Relaxed structures: Fm-3m CaS(100) on Fm-3m LiF(100)

1 cell of CaS(100) on 2 of LiF(100), with [01-1] along [001]; the film is strained by −1.3% and −1.3% in the plane and +0.7% along its normal. The learned potential PET-MAD placed the film on the substrate, for up to three pairs of terminations. DFT then relaxed up to 6 Å on each side of the interface, with the rest of the substrate held and the rest of the film rigid, and the same atoms of each slab alone.

The interface (7 Ca, 18 F, 18 Li and 7 S atoms), relaxed in r2SCAN+rVV10:
50
Lattice="2.8046 2.8046 0 -2.8046 2.8046 0 0 0 50.4" pbc="T T F"
F -1.398 1.402 7.184
F -1.398 4.207 7.184
Li -2.803 2.803 7.267
Li 0.001 2.803 7.267
Li -1.398 1.404 9.2
F -2.802 2.804 9.211
F 0.003 2.804 9.211
Li -1.398 4.209 9.2
Li 0 0 11.2
F -1.402 1.402 11.2
F 1.402 1.402 11.2
Li 0 2.805 11.2
F 0 0 13.183
Li -1.402 1.402 13.183
Li 1.402 1.402 13.183
F 0 2.805 13.183
Li 0 0 15.166
F -1.402 1.402 15.166
F 1.402 1.402 15.166
Li 0 2.805 15.166
F 0 0 17.149
Li -1.402 1.402 17.149
Li 1.402 1.402 17.149
F 0 2.805 17.149
F -1.402 1.402 19.138
Li -0.001 2.805 19.141
Li 2.804 2.804 19.142
F -1.402 4.207 19.142
F -2.804 2.805 21.147
F 0.001 2.805 21.146
Li -1.402 4.206 21.099
Li 1.403 4.206 21.151
F -1.402 1.403 23.003
Li 0 0 23.211
Li 0 2.805 23.214
F -1.401 4.207 23.526
Ca -1.401 4.205 26.103
S 1.403 4.205 26.053
S -1.402 4.205 28.925
Ca 1.403 4.205 28.918
Ca -1.402 4.205 31.771
S 1.403 4.205 31.771
S -1.402 4.205 34.633
Ca 1.403 4.205 34.633
Ca -1.402 4.205 37.495
S 1.403 4.205 37.495
S -1.4 4.205 40.328
Ca -1.399 1.399 40.363
Ca -1.398 4.203 43.136
S -1.398 1.4 43.218

The strained slab of Fm-3m CaS(100) alone (7 Ca and 7 S atoms), relaxed in r2SCAN+rVV10:
14
Lattice="2.8046 2.8046 0 -2.8046 2.8046 0 0 0 30.24" pbc="T T F"
S 1.403 4.205 6.533
Ca -1.402 4.205 6.627
S -1.403 4.205 9.419
Ca 1.402 4.205 9.397
Ca 1.401 1.401 12.26
S 1.401 4.206 12.26
S 1.401 1.401 15.121
Ca 1.401 4.206 15.121
Ca 1.401 1.401 17.983
S 1.401 4.206 17.983
S -1.402 4.206 20.816
Ca -1.401 1.401 20.851
Ca -1.399 4.205 23.623
S -1.399 1.402 23.706
